Relaxed structures: F-43m BAs(110) on R-3 MgPdF6(01-12)

3 cells of BAs(110) on 2 of MgPdF6(01-12), with [001] along [2-1-10]; the film is strained by +4.7% and +1.6% in the plane and −0.5% along its normal. The learned potential PET-MAD placed the film on the substrate, for up to three pairs of terminations. DFT then relaxed up to 6 Å on each side of the interface, with the rest of the substrate held and the rest of the film rigid, and the same atoms of each slab alone.

The interface (42 As, 42 B, 72 F, 12 Mg and 12 Pd atoms), relaxed in r2SCAN+rVV10:
180
Lattice="4.859 0 0 0 10.6173 0 0 0 60.48" pbc="T T F"
F 4.172 2.333 7.916
F 4.172 7.641 7.916
F 0.878 0.51 9.098
F 1.552 3.158 9.101
F 0.878 5.818 9.098
F 1.552 8.466 9.101
Pd 0.008 2.142 9.632
Pd 0.008 7.451 9.632
Mg 2.35 4.762 9.85
Mg 2.35 10.07 9.85
F 3.323 1.123 10.14
F 4.024 3.791 10.149
F 3.323 6.431 10.14
F 4.024 9.099 10.149
F 0.721 1.931 11.451
F 0.721 7.239 11.451
F 1.63 4.591 11.619
F 1.63 9.9 11.619
F 3.959 0.046 12.754
F 3.241 2.742 12.778
F 3.959 5.355 12.754
F 3.241 8.05 12.778
Mg 0.004 1.725 13.296
Pd 2.421 4.377 13.349
Mg 0.004 7.033 13.296
Pd 2.421 9.686 13.349
F 1.609 0.714 13.874
F 0.874 3.404 13.888
F 1.609 6.023 13.874
F 0.874 8.713 13.888
F 3.165 4.155 15.095
F 3.165 9.463 15.095
F 4.123 1.514 15.159
F 4.123 6.822 15.159
F 1.556 2.265 16.365
F 0.82 4.954 16.379
F 1.556 7.573 16.365
F 0.82 10.263 16.379
Pd 0 1.292 16.913
Mg 2.429 3.946 16.913
Pd 0 6.6 16.913
Mg 2.429 9.255 16.913
F 4.039 2.938 17.447
F 4.039 8.247 17.447
F 3.303 0.319 17.461
F 3.303 5.628 17.461
F 0.736 1.07 18.667
F 1.694 3.737 18.731
F 0.736 6.378 18.667
F 1.694 9.046 18.731
F 3.986 4.488 19.937
F 3.986 9.797 19.937
F 3.25 1.869 19.951
F 3.25 7.178 19.951
Mg 0 0.861 20.485
Pd 2.429 3.515 20.485
Mg 0 6.17 20.485
Pd 2.429 8.824 20.485
F 0.874 2.543 21.033
F 1.609 5.162 21.019
F 0.874 7.851 21.033
F 1.609 10.47 21.019
F 3.165 3.293 22.24
F 3.165 8.602 22.24
F 4.123 0.653 22.304
F 4.123 5.961 22.304
F 1.556 1.403 23.51
F 0.82 4.093 23.524
F 1.556 6.712 23.51
F 0.82 9.402 23.524
Pd 0.007 0.435 24.046
Pd 0.009 5.739 24.039
Mg 2.429 8.399 24.096
Mg 2.41 3.071 24.156
F 4.068 2.074 24.609
F 4.043 7.361 24.621
F 3.325 10.094 24.649
F 3.341 4.758 24.67
F 0.713 0.265 25.816
F 0.776 5.495 25.765
F 1.696 8.242 25.857
F 1.871 2.74 26.018
Mg 4.741 5.396 27.436
F 3.077 6.293 27.39
F 3.851 8.985 27.366
Mg 4.763 0.064 27.527
F 3.919 3.666 27.618
Pd 2.263 7.979 27.836
F 3.166 1.058 27.956
Pd 2.282 2.777 28.073
F 1.472 4.505 28.11
F 1.465 9.715 28.141
F 0.609 7.04 28.162
F 0.673 1.728 28.506
F 4.587 5.253 29.667
F 4.623 9.033 29.768
As 1.95 3.441 30.626
B 0.743 5.315 30.596
As 1.908 7.161 30.575
As 2.064 10.592 30.668
B 0.713 8.943 30.752
B 1.043 1.655 31.059
B 3.242 3.52 32.291
B 3.193 7.081 32.274
As 4.369 1.724 32.368
As 4.42 5.304 32.373
As 4.393 8.829 32.447
B 3.195 10.583 32.407
B 0.787 1.751 34.045
As 1.975 3.524 34.014
B 0.777 5.293 34.039
As 1.972 7.054 34.019
B 0.782 8.818 34.071
As 1.973 10.594 34.064
As 4.408 1.748 35.722
B 3.209 3.517 35.723
As 4.408 5.287 35.722
B 3.209 7.056 35.723
As 4.408 8.826 35.722
B 3.209 10.595 35.723
B 0.78 1.747 37.404
As 1.978 3.517 37.404
B 0.78 5.286 37.404
As 1.978 7.056 37.404
B 0.78 8.825 37.404
As 1.978 10.595 37.404
As 4.408 1.748 39.085
B 3.209 3.517 39.086
As 4.408 5.287 39.085
B 3.209 7.056 39.086
As 4.408 8.826 39.085
B 3.209 10.595 39.086
B 0.78 1.747 40.767
As 1.978 3.517 40.767
B 0.78 5.286 40.767
As 1.978 7.056 40.767
B 0.78 8.825 40.767
As 1.978 10.595 40.767
As 4.408 1.748 42.448
B 3.209 3.517 42.449
As 4.408 5.287 42.448
B 3.209 7.056 42.449
As 4.408 8.826 42.448
B 3.209 10.595 42.449
B 0.78 1.747 44.13
As 1.978 3.517 44.13
B 0.78 5.286 44.13
As 1.978 7.056 44.13
B 0.78 8.825 44.13
As 1.978 10.595 44.13
As 4.408 1.748 45.811
B 3.209 3.517 45.812
As 4.408 5.287 45.811
B 3.209 7.056 45.812
As 4.408 8.826 45.811
B 3.209 10.595 45.812
B 0.78 1.747 47.493
As 1.978 3.517 47.493
B 0.78 5.286 47.493
As 1.978 7.056 47.493
B 0.78 8.825 47.493
As 1.978 10.595 47.493
As 4.418 1.748 49.171
B 3.219 3.515 49.166
As 4.418 5.287 49.171
B 3.219 7.054 49.166
As 4.418 8.826 49.171
B 3.219 10.593 49.166
B 0.78 1.747 50.863
As 1.936 3.52 50.861
B 0.78 5.286 50.863
As 1.936 7.059 50.861
B 0.78 8.825 50.863
As 1.936 10.598 50.861
B 3.468 3.525 52.142
B 3.468 7.064 52.142
B 3.468 10.603 52.142
As 4.45 1.753 52.628
As 4.45 5.293 52.628
As 4.45 8.832 52.628

The strained slab of F-43m BAs(110) alone (42 As and 42 B atoms), relaxed in r2SCAN+rVV10:
84
Lattice="4.859 0 0 0 10.6173 0 0 0 35.84" pbc="T T F"
As 1.993 3.503 6.888
As 1.992 7.042 6.888
As 1.993 10.582 6.888
B 1.012 1.734 7.404
B 1.012 5.272 7.404
B 1.012 8.812 7.404
As 4.325 1.734 8.674
B 3.167 3.503 8.672
As 4.326 5.273 8.673
B 3.168 7.042 8.672
As 4.325 8.812 8.673
B 3.167 10.582 8.672
As 1.942 7.043 10.349
As 1.943 10.581 10.35
B 0.753 1.734 10.362
As 1.942 3.503 10.35
B 0.752 5.273 10.362
B 0.752 8.812 10.361
As 4.369 1.734 12.033
B 3.17 3.503 12.034
As 4.369 5.273 12.033
B 3.17 7.042 12.034
As 4.369 8.812 12.033
B 3.17 10.581 12.034
B 0.741 1.733 13.715
As 1.939 3.503 13.715
B 0.741 5.272 13.715
As 1.939 7.042 13.715
B 0.741 8.812 13.715
As 1.939 10.581 13.715
As 4.369 1.734 15.396
B 3.17 3.503 15.397
As 4.369 5.273 15.396
B 3.17 7.042 15.397
As 4.369 8.812 15.396
B 3.17 10.581 15.397
B 0.741 1.733 17.078
As 1.939 3.503 17.078
B 0.741 5.272 17.078
As 1.939 7.042 17.078
B 0.741 8.812 17.078
As 1.939 10.581 17.078
As 4.369 1.734 18.76
B 3.17 3.503 18.76
As 4.369 5.273 18.76
B 3.17 7.042 18.76
As 4.369 8.812 18.76
B 3.17 10.581 18.76
B 0.741 1.733 20.441
As 1.939 3.503 20.441
B 0.741 5.272 20.441
As 1.939 7.042 20.441
B 0.741 8.812 20.441
As 1.939 10.581 20.441
As 4.369 1.734 22.122
B 3.17 3.503 22.123
As 4.369 5.273 22.122
B 3.17 7.042 22.123
As 4.369 8.812 22.122
B 3.17 10.581 22.123
B 0.741 1.733 23.805
As 1.939 3.503 23.804
B 0.741 5.272 23.805
As 1.939 7.042 23.804
B 0.741 8.812 23.805
As 1.939 10.581 23.804
As 4.379 1.734 25.483
B 3.18 3.501 25.477
As 4.379 5.273 25.483
B 3.18 7.04 25.477
As 4.379 8.812 25.483
B 3.18 10.579 25.477
B 0.741 1.733 27.174
As 1.896 3.506 27.172
B 0.741 5.272 27.174
As 1.896 7.045 27.172
B 0.741 8.811 27.174
As 1.896 10.584 27.172
B 3.429 3.511 28.453
B 3.429 7.05 28.453
B 3.429 10.589 28.453
As 4.411 1.74 28.939
As 4.411 5.279 28.939
As 4.411 8.818 28.939
